Relaxed point defects in PdK2C2 (P-3m1)

Each is one defect in a periodic cell, named by the atoms that it adds and removes. Nearby atoms may have rearranged, and its site needn't be the most stable one. Unless it was free, the lattice is the bulk crystal's, which may come from another functional.

One K vacancy (C20K19Pd10, charge -1), relaxed in r2SCAN:
49
Lattice="7.6701 -4.4283 -5.2601 5.1134 8.8567 -5.2601 10.2268 0 5.2601" pbc="T T T"
C 12.791 4.279 -8.473
C 17.86 4.476 -7.273
C 10.245 0.017 -7.213
C 12.808 4.294 -7.211
K 10.445 6.041 -7.129
K 12.844 1.415 -6.712
Pd 7.733 4.38 -5.285
Pd 17.879 4.491 -5.279
Pd 10.311 0.045 -5.212
Pd 12.836 4.411 -5.221
Pd 5.073 8.742 -5.207
K 10.302 3.004 -3.78
K 15.395 2.962 -3.797
K 7.682 7.292 -3.828
K 12.738 7.433 -3.799
K 12.878 -1.481 -3.744
K 20.405 2.914 -3.672
K 5.054 2.981 -3.691
C 15.381 0.012 -3.274
C 4.967 0.075 -3.272
C 7.699 4.339 -3.285
C 17.93 4.473 -3.282
C 10.365 0.066 -3.217
C 12.827 4.479 -3.221
C 15.342 0.024 -2.01
C 4.921 0.094 -2.011
C 10.347 0.067 -1.955
C 7.706 4.323 -2.02
C 17.965 4.43 -2.019
C 12.783 4.476 -1.957
K 10.047 -2.843 -1.852
K 7.654 1.204 -1.892
K 12.828 1.531 -1.486
K 10.218 5.941 -1.483
K 15.356 5.854 -1.496
K 15.391 -2.912 -1.303
K 17.905 1.388 -1.306
K 2.378 1.546 -1.295
Pd 5.004 0.046 -0.015
Pd 10.232 0.03 0.036
Pd 15.282 0.052 -0.001
Pd 7.723 4.366 -0.023
Pd 12.749 4.454 0.04
K 10.208 2.928 1.439
K 12.71 -1.428 1.501
C 5.058 0.019 1.983
C 10.163 -0.005 2.046
C 12.75 4.428 2.044
C 10.161 -0.057 3.309

One C vacancy (C19K20Pd10, charge +2), loosely relaxed in r2SCAN:
49
Lattice="7.6701 -4.4283 -5.2601 5.1134 8.8567 -5.2601 10.2268 0 5.2601" pbc="T T T"
Pd 12.774 4.434 -9.772
C 12.787 4.438 -7.862
C 10.215 -0.017 -7.391
C 17.917 4.417 -7.248
K 12.787 1.273 -6.796
K 10.077 5.981 -6.808
Pd 12.782 4.417 -5.969
Pd 15.366 0.013 -5.253
Pd 7.662 4.413 -5.254
Pd 17.902 4.431 -5.251
Pd 10.229 -0.001 -5.243
K 12.822 -1.461 -3.795
K 5.118 2.919 -3.842
K 10.188 2.932 -3.776
K 15.362 2.92 -3.769
K 12.747 7.396 -3.75
K 7.667 -1.28 -3.695
K 20.286 2.855 -3.75
C 12.788 4.421 -3.717
K 7.83 7.303 -3.686
C 15.344 0.007 -3.252
C 7.672 4.405 -3.256
C 17.874 4.44 -3.255
C 5.085 0.005 -3.249
C 10.242 0.019 -3.095
C 12.791 4.419 -2.437
C 5.106 0.017 -1.985
C 15.334 -0.009 -1.988
C 7.695 4.418 -1.992
C 17.874 4.415 -1.99
C 10.219 0.027 -1.818
K 10.4 -2.858 -1.484
K 15.312 -2.917 -1.462
K 12.786 1.434 -1.487
K 2.599 1.496 -1.459
K 10.222 5.896 -1.47
K 15.366 5.885 -1.484
K 7.664 1.516 -1.395
K 17.862 1.458 -1.434
Pd 12.787 4.407 -0.298
Pd 5.127 0.021 0.012
Pd 15.328 -0.009 0.012
Pd 10.224 0.018 0.332
K 12.796 -1.471 1.493
K 10.221 2.998 1.513
C 12.794 4.403 1.852
C 5.13 0.013 2.008
C 10.224 0.008 2.47
C 10.228 0.007 3.751

One C vacancy (C19K20Pd10, charge -2), relaxed in r2SCAN:
49
Lattice="7.6701 -4.4283 -5.2601 5.1134 8.8567 -5.2601 10.2268 0 5.2601" pbc="T T T"
Pd 12.809 4.434 -9.927
C 12.785 4.426 -7.869
C 10.177 -0.038 -7.345
C 17.983 4.432 -7.248
K 12.785 1.451 -6.913
K 10.174 5.925 -6.868
Pd 12.769 4.435 -5.819
Pd 7.631 4.393 -5.253
Pd 17.892 4.432 -5.251
Pd 10.229 0.004 -5.244
K 10.289 2.981 -3.969
K 15.254 3.029 -3.942
K 12.832 7.308 -3.871
K 5.045 2.956 -3.758
K 12.826 -1.473 -3.722
K 7.671 -1.458 -3.572
K 20.429 2.938 -3.627
C 12.757 4.43 -3.618
K 7.71 7.359 -3.618
C 15.354 0.019 -3.252
C 7.688 4.351 -3.254
C 17.817 4.422 -3.254
C 5.078 0.056 -3.248
C 10.271 0.033 -3.143
C 12.76 4.432 -2.332
C 15.326 -0.02 -1.989
C 5.092 0.078 -1.986
C 7.705 4.372 -1.991
C 17.797 4.422 -1.991
C 10.277 0.029 -1.868
K 10.255 -2.94 -1.6
K 7.736 1.473 -1.476
K 12.787 1.514 -1.53
K 17.86 1.471 -1.511
K 10.262 5.895 -1.546
K 15.286 5.971 -1.359
K 15.431 -3.028 -1.286
K 2.489 1.451 -1.261
Pd 12.752 4.414 -0.192
Pd 5.167 0.035 0.013
Pd 15.31 0.002 0.011
Pd 7.697 4.425 0.008
Pd 10.267 0.014 0.223
K 10.23 2.922 1.549
K 12.757 -1.471 1.565
C 12.729 4.394 1.901
C 5.215 0.007 2.01
C 10.247 -0.004 2.362
C 10.25 -0.002 3.649

One C vacancy (C19K20Pd10, charge +1, atomic moments summing to 0.6 μB), loosely relaxed in r2SCAN:
49
Lattice="7.6701 -4.4283 -5.2601 5.1134 8.8567 -5.2601 10.2268 0 5.2601" pbc="T T T"
Pd 12.793 4.423 -9.836
C 12.778 4.431 -7.866
C 10.208 -0.026 -7.366
C 17.925 4.422 -7.245
K 12.782 1.344 -6.838
K 10.125 5.963 -6.84
Pd 12.788 4.428 -5.909
Pd 10.227 0.001 -5.246
Pd 15.361 0.013 -5.25
Pd 7.67 4.413 -5.249
Pd 17.895 4.425 -5.247
K 12.823 -1.46 -3.782
K 5.105 2.918 -3.814
K 10.236 2.954 -3.845
K 15.338 2.958 -3.819
K 12.775 7.366 -3.814
K 7.674 -1.34 -3.655
K 20.34 2.871 -3.706
C 12.784 4.429 -3.654
K 7.774 7.322 -3.654
C 7.686 4.404 -3.251
C 17.871 4.437 -3.25
C 5.081 0.007 -3.247
C 15.349 0.016 -3.249
C 10.249 0.028 -3.125
C 12.791 4.426 -2.376
C 5.096 0.027 -1.983
C 15.332 -0.012 -1.986
C 7.701 4.424 -1.987
C 17.869 4.423 -1.986
C 10.23 0.034 -1.849
K 10.339 -2.872 -1.53
K 12.783 1.456 -1.485
K 17.859 1.458 -1.451
K 10.25 5.896 -1.479
K 15.34 -2.956 -1.419
K 2.551 1.479 -1.398
K 7.677 1.51 -1.419
K 15.346 5.913 -1.422
Pd 12.786 4.403 -0.239
Pd 5.118 0.012 0.015
Pd 15.319 -0.022 0.015
Pd 10.227 0.015 0.268
K 12.764 -1.47 1.512
K 10.226 2.97 1.515
C 12.782 4.397 1.878
C 5.144 0.009 2.011
C 10.218 0.004 2.404
C 10.224 0.001 3.681

One C vacancy (C19K20Pd10, charge -1, atomic moments summing to 0.6 μB), relaxed in r2SCAN:
49
Lattice="7.6701 -4.4283 -5.2601 5.1134 8.8567 -5.2601 10.2268 0 5.2601" pbc="T T T"
Pd 12.782 4.426 -9.931
C 12.788 4.427 -7.87
C 10.187 -0.044 -7.346
C 17.944 4.428 -7.246
K 12.776 1.417 -6.883
K 10.214 5.918 -6.878
Pd 12.777 4.434 -5.815
Pd 10.229 0.001 -5.246
Pd 15.372 0.01 -5.25
Pd 7.659 4.407 -5.249
Pd 17.9 4.424 -5.247
K 10.297 2.973 -3.941
K 15.27 3.015 -3.928
K 12.814 7.331 -3.86
K 5.063 2.942 -3.775
K 12.825 -1.472 -3.739
K 7.679 -1.418 -3.611
K 20.425 2.906 -3.642
C 12.775 4.431 -3.61
K 7.682 7.366 -3.616
C 7.7 4.38 -3.251
C 5.071 0.028 -3.247
C 15.354 0.021 -3.25
C 17.848 4.431 -3.25
C 10.268 0.042 -3.146
C 12.779 4.432 -2.328
C 5.082 0.05 -1.984
C 15.326 -0.022 -1.986
C 7.712 4.401 -1.988
C 17.84 4.431 -1.986
C 10.264 0.042 -1.872
K 10.255 -2.907 -1.589
K 7.718 1.486 -1.46
K 12.784 1.501 -1.518
K 17.857 1.465 -1.496
K 10.27 5.896 -1.53
K 15.305 5.953 -1.369
K 15.414 -3.018 -1.303
K 2.489 1.455 -1.286
Pd 12.762 4.421 -0.193
Pd 5.13 0.019 0.015
Pd 15.314 -0.01 0.014
Pd 10.249 0.01 0.221
K 10.227 2.931 1.539
K 12.747 -1.466 1.552
C 12.748 4.385 1.9
C 5.169 0 2.011
C 10.234 -0.005 2.355
C 10.238 -0.004 3.637

One interstitial K atom (C20K21Pd10, charge +1), relaxed in r2SCAN:
51
Lattice="7.6701 -4.4283 -5.2601 5.1134 8.8567 -5.2601 10.2268 0 5.2601" pbc="T T T"
Pd 12.825 4.435 -10.421
C 12.831 4.441 -8.43
C 10.161 0.124 -7.175
C 12.873 4.404 -7.168
C 17.9 4.438 -7.164
K 10.418 5.824 -6.777
K 12.71 1.447 -6.624
K 7.669 7.412 -6.303
Pd 15.313 0.018 -5.175
Pd 10.168 0.113 -5.173
Pd 12.862 4.399 -5.173
Pd 17.902 4.444 -5.175
Pd 7.667 4.508 -5.164
K 7.662 -1.429 -3.782
K 5.101 3.007 -3.769
K 12.746 7.38 -3.762
K 12.737 -1.443 -3.745
K 15.37 2.946 -3.691
K 10.207 3.021 -3.68
K 20.467 2.967 -3.737
C 5.04 0.004 -3.171
C 15.31 0.017 -3.175
C 10.182 0.073 -3.175
C 12.795 4.406 -3.176
C 7.649 4.456 -3.171
C 17.903 4.532 -3.171
K 7.692 7.388 -2.96
C 5.031 -0.002 -1.906
C 15.334 0.02 -1.911
C 10.171 0.07 -1.911
C 7.642 4.445 -1.908
C 12.733 4.383 -1.915
C 17.901 4.548 -1.906
K 2.545 1.724 -1.551
K 15.39 -2.962 -1.512
K 10.21 -2.84 -1.467
K 7.604 1.499 -1.462
K 12.763 1.495 -1.525
K 15.16 5.838 -1.538
K 17.862 1.566 -1.429
K 10.268 5.883 -1.35
Pd 5.072 0.011 0.1
Pd 10.184 0.048 0.087
Pd 15.342 0.025 0.083
Pd 12.735 4.416 0.086
K 12.774 -1.443 0.967
K 10.182 2.981 1.515
C 5.11 0.03 2.093
C 10.262 -0.006 2.089
C 12.737 4.481 2.084
C 10.281 -0.011 3.355

One interstitial Pd atom (C20K20Pd11, charge +2), loosely relaxed in r2SCAN:
51
Lattice="7.6701 -4.4283 -5.2601 5.1134 8.8567 -5.2601 10.2268 0 5.2601" pbc="T T T"
C 13.327 4.606 -8.523
C 10.287 0.095 -7.282
C 13.022 4.526 -7.28
C 17.666 4.481 -7.323
K 10.199 5.907 -6.747
K 12.825 1.461 -6.593
Pd 7.69 4.152 -5.355
Pd 17.945 4.419 -5.366
Pd 10.26 0.055 -5.272
Pd 12.815 4.526 -5.317
Pd 10.197 -3.826 -3.922
K 7.747 -1.363 -3.793
K 5.061 2.91 -3.818
K 12.727 -1.41 -3.74
K 10.301 2.936 -3.743
K 15.362 2.942 -3.733
K 20.657 3.043 -3.728
K 12.556 7.521 -3.681
K 7.657 6.718 -3.614
C 17.986 4.401 -3.355
C 5.062 -0.04 -3.303
C 15.318 0.016 -3.316
C 10.256 0.082 -3.255
C 7.672 4.041 -3.328
C 12.798 4.538 -3.308
C 7.665 4.196 -2.071
C 17.95 4.336 -2.089
C 4.99 -0.036 -2.038
C 15.313 0.024 -2.049
C 10.227 0.122 -1.99
C 12.814 4.539 -2.04
K 2.519 1.627 -1.775
K 17.925 1.386 -1.551
K 15.356 -2.875 -1.466
K 7.569 1.384 -1.519
K 12.788 1.549 -1.468
K 15.423 5.921 -1.506
K 10.2 5.849 -1.328
K 10.252 -2.742 -1.046
Pd 7.642 4.342 -0.06
Pd 15.318 -0.016 -0.037
Pd 0.263 0.099 -0.013
Pd 4.772 0.052 -0.047
Pd 10.155 0.13 0.026
Pd 12.83 4.54 -0.037
K 10.215 3.028 1.43
K 12.759 -1.452 1.539
C 10.155 0.064 2.005
C 4.525 0.153 1.97
C 12.832 4.533 1.97
C 10.215 0.032 3.272

One interstitial Pd atom (C20K20Pd11, charge -2), relaxed in r2SCAN:
51
Lattice="7.6701 -4.4283 -5.2601 5.1134 8.8567 -5.2601 10.2268 0 5.2601" pbc="T T T"
C 12.808 4.467 -8.504
C 10.213 -0.047 -7.239
C 12.754 4.386 -7.238
C 17.939 4.402 -7.244
K 12.725 1.434 -6.677
K 10.221 5.953 -6.681
Pd 15.354 0.026 -5.251
Pd 7.804 -4.331 -5.241
Pd 10.221 -0.19 -5.243
Pd 7.679 4.399 -5.244
Pd 12.746 4.383 -5.237
Pd 17.936 4.398 -5.244
Pd 10.236 -3.025 -4.689
K 5.162 2.969 -3.756
K 12.758 7.386 -3.775
K 7.625 -1.465 -3.705
K 12.816 -1.487 -3.687
K 10.204 2.855 -3.746
K 15.351 2.997 -3.733
K 20.515 2.988 -3.747
K 7.667 7.325 -3.61
C 5.081 0.011 -3.258
C 15.343 0.055 -3.255
C 10.201 -0.066 -3.247
C 7.687 4.394 -3.249
C 12.755 4.408 -3.244
C 17.921 4.402 -3.248
C 5.076 0.011 -1.988
C 10.223 0.019 -1.98
C 15.342 0.036 -1.988
C 7.679 4.409 -1.983
C 12.795 4.415 -1.977
C 17.905 4.41 -1.981
K 10.215 -2.952 -1.534
K 12.774 1.485 -1.533
K 10.26 5.906 -1.502
K 15.367 -2.953 -1.445
K 7.623 1.446 -1.42
K 17.942 1.457 -1.446
K 15.346 5.982 -1.437
Pd 10.234 0.037 0.018
Pd 15.304 0.026 0.003
Pd 4.976 0.068 0.009
Pd 12.809 4.429 0.019
K 12.767 -1.554 1.479
K 10.177 2.993 1.51
C 5.104 0.005 2.006
C 10.202 0.016 2.013
C 12.786 4.446 2.015
K 12.771 1.47 2.979
C 10.233 0.036 3.282

One interstitial Pd atom (C20K20Pd11, charge +1, atomic moments summing to 0.9 μB), loosely relaxed in r2SCAN:
51
Lattice="7.6701 -4.4283 -5.2601 5.1134 8.8567 -5.2601 10.2268 0 5.2601" pbc="T T T"
C 13.301 4.599 -8.519
C 10.283 0.092 -7.278
C 12.983 4.522 -7.282
C 17.706 4.483 -7.328
K 10.206 5.904 -6.757
K 12.818 1.473 -6.602
Pd 7.675 4.152 -5.351
Pd 17.961 4.432 -5.357
Pd 10.276 0.058 -5.269
Pd 12.797 4.503 -5.308
Pd 10.205 -3.785 -3.923
K 7.751 -1.373 -3.78
K 5.053 2.908 -3.809
K 12.729 -1.412 -3.734
K 10.293 2.952 -3.743
K 15.359 2.958 -3.74
K 20.649 3.045 -3.739
K 12.564 7.521 -3.695
K 7.663 6.733 -3.64
C 5.088 -0.04 -3.307
C 15.314 0.023 -3.321
C 10.25 0.096 -3.254
C 7.66 4.043 -3.325
C 17.987 4.411 -3.348
C 12.789 4.537 -3.3
C 15.311 0.027 -2.055
C 7.658 4.2 -2.07
C 17.947 4.342 -2.085
C 5.016 -0.036 -2.044
C 10.219 0.126 -1.991
C 12.807 4.535 -2.034
K 2.52 1.611 -1.739
K 17.924 1.386 -1.554
K 15.363 -2.887 -1.457
K 7.571 1.383 -1.52
K 12.787 1.541 -1.483
K 15.41 5.916 -1.511
K 10.206 5.87 -1.334
K 10.249 -2.759 -1.042
Pd 4.772 0.048 -0.055
Pd 7.662 4.354 -0.063
Pd 15.336 -0.025 -0.045
Pd 0.263 0.085 -0.012
Pd 10.162 0.135 0.025
Pd 12.814 4.519 -0.031
K 10.217 3.016 1.429
K 12.762 -1.44 1.54
C 10.139 0.049 2.01
C 4.563 0.149 1.967
C 12.825 4.527 1.977
C 10.201 0.02 3.273

One interstitial Pd atom (C20K20Pd11, charge -1, atomic moments summing to 0.5 μB), relaxed in r2SCAN:
51
Lattice="7.6701 -4.4283 -5.2601 5.1134 8.8567 -5.2601 10.2268 0 5.2601" pbc="T T T"
C 12.844 4.477 -8.511
C 10.228 -0.048 -7.245
C 12.761 4.403 -7.248
C 17.925 4.412 -7.248
K 12.744 1.434 -6.669
K 10.211 5.95 -6.676
Pd 15.366 0.026 -5.251
Pd 7.822 -4.334 -5.249
Pd 10.223 -0.205 -5.249
Pd 7.695 4.385 -5.246
Pd 12.738 4.39 -5.245
Pd 17.948 4.393 -5.248
Pd 10.225 -2.989 -4.642
K 10.212 2.836 -3.754
K 5.159 2.976 -3.765
K 12.738 7.395 -3.765
K 7.602 -1.452 -3.695
K 12.833 -1.475 -3.673
K 15.349 3 -3.738
K 20.533 2.995 -3.742
K 7.668 7.31 -3.633
C 10.209 -0.106 -3.253
C 5.063 0.013 -3.255
C 15.346 0.059 -3.253
C 17.929 4.395 -3.25
C 7.695 4.381 -3.249
C 12.755 4.414 -3.25
C 5.048 0.02 -1.988
C 10.215 -0.003 -1.989
C 15.333 0.039 -1.989
C 7.682 4.404 -1.985
C 12.798 4.427 -1.985
C 17.909 4.402 -1.985
K 10.216 -2.965 -1.497
K 17.942 1.442 -1.462
K 12.764 1.488 -1.515
K 10.255 5.899 -1.495
K 15.374 -2.954 -1.441
K 7.616 1.448 -1.421
K 15.357 5.97 -1.436
Pd 10.214 0.025 0.01
Pd 15.304 0.024 0.005
Pd 4.961 0.077 0.011
Pd 12.81 4.439 0.013
K 12.757 -1.551 1.467
K 10.185 2.997 1.491
C 5.067 0.023 2.007
C 10.198 0.018 2.007
C 12.798 4.451 2.011
K 12.765 1.477 3.023
C 10.243 0.035 3.274

One interstitial C atom (C21K20Pd10, charge +2), loosely relaxed in r2SCAN:
51
Lattice="7.6701 -4.4283 -5.2601 5.1134 8.8567 -5.2601 10.2268 0 5.2601" pbc="T T T"
C 12.748 4.563 -9.17
C 12.687 4.644 -7.895
C 17.875 4.422 -7.256
C 10.327 0.137 -7.182
K 10.083 5.999 -6.695
K 12.876 1.523 -6.644
C 12.74 4.62 -6.616
Pd 10.379 0.083 -5.261
Pd 7.645 4.434 -5.256
Pd 17.915 4.432 -5.258
Pd 12.839 4.445 -4.826
K 7.677 -1.267 -3.856
K 7.693 7.36 -3.866
K 12.807 -1.508 -3.817
K 5.097 2.997 -3.814
K 20.387 2.964 -3.812
K 15.503 2.822 -3.692
K 12.668 7.443 -3.72
K 10.113 2.932 -3.618
C 10.28 -0.004 -3.35
C 5.076 0.035 -3.262
C 15.336 -0.039 -3.257
C 17.916 4.447 -3.259
C 7.627 4.474 -3.258
C 12.862 4.227 -2.934
C 10.067 -0.007 -2.12
C 5.068 0.019 -1.998
C 15.354 -0.005 -1.993
C 17.904 4.418 -1.995
C 7.649 4.467 -1.994
C 12.69 4.257 -1.692
K 2.658 1.62 -1.6
K 15.298 5.722 -1.569
K 10.328 -2.926 -1.46
K 15.268 -2.901 -1.502
K 12.743 1.321 -1.521
K 7.517 1.551 -1.5
K 10.172 5.919 -1.462
K 17.939 1.471 -1.45
Pd 10.019 -0.002 -0.186
Pd 5.055 0 0.001
Pd 15.342 0.013 0.001
Pd 7.672 4.418 0.005
Pd 12.638 4.377 0.177
K 12.788 -1.473 1.468
K 10.152 2.92 1.496
C 10.159 -0.057 1.679
C 5.049 0.007 2.001
C 12.745 4.509 2.098
C 10.33 -0.124 2.919
Pd 10.293 -0.018 4.821

One interstitial C atom (C21K20Pd10, charge -2), loosely relaxed in r2SCAN:
51
Lattice="7.6701 -4.4283 -5.2601 5.1134 8.8567 -5.2601 10.2268 0 5.2601" pbc="T T T"
C 13.151 4.707 -8.234
C 10.271 0.056 -7.31
C 17.937 4.449 -7.226
C 12.712 4.275 -7.082
K 10.296 5.921 -6.799
K 12.863 1.446 -6.67
Pd 10.337 0.145 -5.367
Pd 7.669 4.42 -5.232
Pd 17.973 4.445 -5.226
Pd 12.738 4.292 -5.133
C 8.598 -3.685 -4.082
K 7.759 -1.131 -3.751
K 10.209 3.016 -3.756
K 15.379 2.977 -3.822
K 20.825 3.073 -3.789
K 12.722 7.235 -3.809
K 5.046 2.97 -3.714
K 7.73 7.359 -3.739
K 12.801 -1.457 -3.648
C 10.37 0.169 -3.425
C 15.432 -0.007 -3.232
C 5.072 0.05 -3.234
C 12.767 4.338 -3.198
C 7.649 4.413 -3.231
C 17.997 4.438 -3.233
C 10.334 0.107 -2.17
C 15.389 0.011 -1.969
C 5.108 0.051 -1.971
C 7.712 4.409 -1.968
C 17.951 4.442 -1.969
C 12.759 4.416 -1.937
K 17.972 1.516 -1.673
K 10.178 -2.957 -1.571
K 12.827 1.538 -1.564
K 15.368 -2.956 -1.525
K 15.319 5.767 -1.541
K 7.693 1.502 -1.437
K 10.268 5.936 -1.45
K 2.596 1.574 -1.096
Pd 10.219 -0.018 -0.238
Pd 5.18 0.023 0.028
Pd 15.329 0.03 0.025
Pd 7.766 4.4 0.035
Pd 12.742 4.467 0.016
K 10.323 2.789 1.546
K 12.692 -1.407 1.62
C 10.045 -0.167 1.686
C 5.173 0.021 2.03
C 12.759 4.495 1.954
C 9.952 -0.312 2.937
Pd 10.317 -0.036 4.808

One interstitial C atom (C21K20Pd10, charge +1, atomic moments summing to 0.6 μB), loosely relaxed in r2SCAN:
51
Lattice="7.6701 -4.4283 -5.2601 5.1134 8.8567 -5.2601 10.2268 0 5.2601" pbc="T T T"
C 12.742 4.566 -9.159
C 12.752 4.647 -7.882
C 17.884 4.423 -7.26
C 10.391 0.17 -7.175
K 10.134 5.96 -6.707
K 12.904 1.61 -6.623
C 12.803 4.662 -6.602
Pd 10.428 0.103 -5.264
Pd 7.649 4.442 -5.261
Pd 17.925 4.42 -5.26
Pd 12.88 4.475 -4.795
K 7.685 -1.317 -3.853
K 7.648 7.391 -3.884
K 12.811 -1.51 -3.811
K 5.073 3.021 -3.79
K 20.431 2.975 -3.836
K 15.478 2.836 -3.675
K 12.68 7.439 -3.749
K 10.142 2.947 -3.638
C 10.277 -0.002 -3.362
C 5.077 0.043 -3.265
C 15.345 -0.043 -3.261
C 17.92 4.442 -3.263
C 7.622 4.471 -3.262
C 12.828 4.2 -2.905
C 10.037 -0.017 -2.136
C 5.049 0.021 -2.001
C 15.362 -0.008 -1.998
C 17.893 4.423 -1.999
C 7.639 4.458 -1.999
C 12.64 4.209 -1.669
K 2.612 1.626 -1.582
K 15.242 5.723 -1.563
K 15.287 -2.915 -1.495
K 12.719 1.307 -1.513
K 7.517 1.537 -1.528
K 17.97 1.465 -1.475
K 10.186 5.905 -1.476
K 10.33 -2.929 -1.449
Pd 10.016 -0.027 -0.21
Pd 5.035 -0.006 -0.003
Pd 15.341 0.028 -0.002
Pd 7.673 4.421 0.001
Pd 12.602 4.35 0.204
K 12.767 -1.467 1.519
K 10.144 2.876 1.473
C 10.147 -0.069 1.663
C 5.05 0.009 1.998
C 12.733 4.534 2.116
C 10.284 -0.12 2.905
Pd 10.265 -0.031 4.811

One interstitial C atom (C21K20Pd10, charge -1, atomic moments summing to 0.6 μB), loosely relaxed in r2SCAN:
51
Lattice="7.6701 -4.4283 -5.2601 5.1134 8.8567 -5.2601 10.2268 0 5.2601" pbc="T T T"
C 13.159 4.674 -8.213
C 10.275 0.058 -7.313
C 17.942 4.428 -7.228
C 12.606 4.283 -7.101
K 10.239 5.927 -6.776
K 12.863 1.44 -6.713
Pd 10.332 0.13 -5.363
Pd 12.706 4.286 -5.154
Pd 7.66 4.428 -5.234
Pd 17.948 4.446 -5.227
C 8.697 -3.766 -4.023
K 7.747 -1.198 -3.807
K 15.382 2.98 -3.783
K 20.762 3.106 -3.825
K 12.732 7.23 -3.808
K 7.82 7.326 -3.757
K 12.799 -1.459 -3.683
K 5.054 2.961 -3.737
K 10.187 3.004 -3.747
C 10.346 0.135 -3.415
C 5.09 0.036 -3.236
C 15.429 0.002 -3.236
C 12.778 4.329 -3.204
C 7.638 4.416 -3.233
C 17.973 4.461 -3.233
C 10.313 0.066 -2.162
C 5.133 0.032 -1.973
C 15.387 0.026 -1.974
C 7.708 4.414 -1.971
C 17.919 4.459 -1.97
C 12.786 4.417 -1.948
K 17.974 1.526 -1.65
K 10.197 -2.985 -1.537
K 15.328 -2.928 -1.539
K 12.811 1.522 -1.546
K 15.33 5.847 -1.525
K 7.699 1.496 -1.448
K 10.271 5.914 -1.397
K 2.66 1.563 -1.118
Pd 10.207 -0.046 -0.223
Pd 5.223 0.008 0.026
Pd 15.337 0.043 0.021
Pd 7.755 4.402 0.031
Pd 12.769 4.479 0.007
K 12.713 -1.389 1.551
K 10.323 2.805 1.569
C 10.046 -0.154 1.707
C 5.199 0.005 2.03
C 12.779 4.513 1.952
C 9.936 -0.213 2.96
Pd 10.31 0.07 4.839

K in place of one Pd atom (C20K21Pd9, charge +1), relaxed in r2SCAN:
50
Lattice="7.6701 -4.4283 -5.2601 5.1134 8.8567 -5.2601 10.2268 0 5.2601" pbc="T T T"
C 12.87 4.419 -8.376
K 15.37 2.936 -7.387
C 17.856 4.427 -7.306
C 10.101 0.057 -7.215
C 12.821 4.41 -7.117
K 12.577 1.4 -6.671
K 10.258 5.907 -6.705
Pd 17.896 4.41 -5.311
Pd 7.621 4.634 -5.311
Pd 10.061 0.001 -5.236
K 6.903 7.888 -5.195
Pd 12.816 4.384 -5.139
K 7.591 -1.633 -3.968
K 12.673 -1.473 -3.867
K 5.192 3.021 -3.93
K 20.585 3.058 -3.886
K 12.669 7.437 -3.919
K 10.13 2.977 -3.756
K 15.358 2.879 -3.604
C 5.07 0.009 -3.31
C 10.08 0.012 -3.252
C 15.272 -0.021 -3.315
C 17.9 4.454 -3.31
C 7.623 4.589 -3.313
C 12.801 4.377 -3.161
C 15.319 -0.014 -2.051
C 7.621 4.476 -2.053
C 4.98 -0.008 -2.048
C 10.118 0.097 -1.994
K 2.565 1.636 -2.015
C 17.874 4.555 -2.049
C 12.827 4.356 -1.901
K 15.237 5.878 -1.93
K 15.37 -2.98 -1.657
K 7.531 1.468 -1.59
K 10.184 -2.741 -1.487
K 12.74 1.437 -1.543
K 17.877 1.591 -1.516
K 10.393 5.805 -1.462
Pd 15.345 -0.006 -0.053
Pd 7.614 4.445 -0.057
Pd 4.928 -0.001 -0.046
Pd 10.149 0.13 -0.005
Pd 12.842 4.437 0.072
K 12.793 -1.482 1.32
K 10.168 3.054 1.416
C 4.973 0.004 1.952
C 10.208 0.049 1.978
C 12.767 4.507 2.049
C 10.283 -0.044 3.234

K in place of one C atom (C19K21Pd10, charge +1, atomic moments summing to 1.2 μB), loosely relaxed in r2SCAN:
50
Lattice="7.6701 -4.4283 -5.2601 5.1134 8.8567 -5.2601 10.2268 0 5.2601" pbc="T T T"
Pd 12.745 4.459 -10.087
C 12.744 4.441 -8.039
K 10.209 5.914 -7.809
C 10.257 -0.091 -7.51
C 17.954 4.351 -7.322
K 12.799 1.359 -6.821
Pd 12.718 4.45 -6.011
Pd 10.298 -0.094 -5.403
Pd 7.725 4.4 -5.334
Pd 17.929 4.415 -5.318
K 10.281 5.872 -4.513
K 12.867 -1.547 -3.814
K 7.779 -1.382 -3.753
K 10.282 2.737 -3.834
K 5.159 2.913 -3.835
K 15.282 3.012 -3.848
C 12.733 4.447 -3.773
K 20.45 2.807 -3.709
K 13.002 7.421 -3.723
K 7.564 7.452 -3.487
C 10.323 -0.065 -3.297
C 5.135 -0.004 -3.324
C 15.361 0.008 -3.322
C 7.778 4.422 -3.33
C 17.879 4.435 -3.328
C 12.759 4.443 -2.494
C 5.15 0.001 -2.061
C 15.365 -0.03 -2.058
C 7.768 4.434 -2.064
C 17.883 4.412 -2.065
C 10.299 -0.005 -2.024
K 15.381 -2.976 -1.467
K 10.299 -2.898 -1.548
K 12.842 1.445 -1.537
K 17.903 1.446 -1.527
K 7.723 1.474 -1.465
K 2.57 1.394 -1.419
K 15.416 5.965 -1.354
K 10.266 5.889 -1.114
Pd 12.827 4.381 -0.359
Pd 5.163 -0.047 -0.069
Pd 15.363 -0.047 -0.056
Pd 7.725 4.442 -0.058
Pd 10.291 0.037 0.071
K 12.715 -1.422 1.41
K 10.258 2.935 1.516
C 12.826 4.344 1.735
C 5.183 -0.099 1.933
C 10.27 0.047 2.205
C 10.234 0.03 3.481
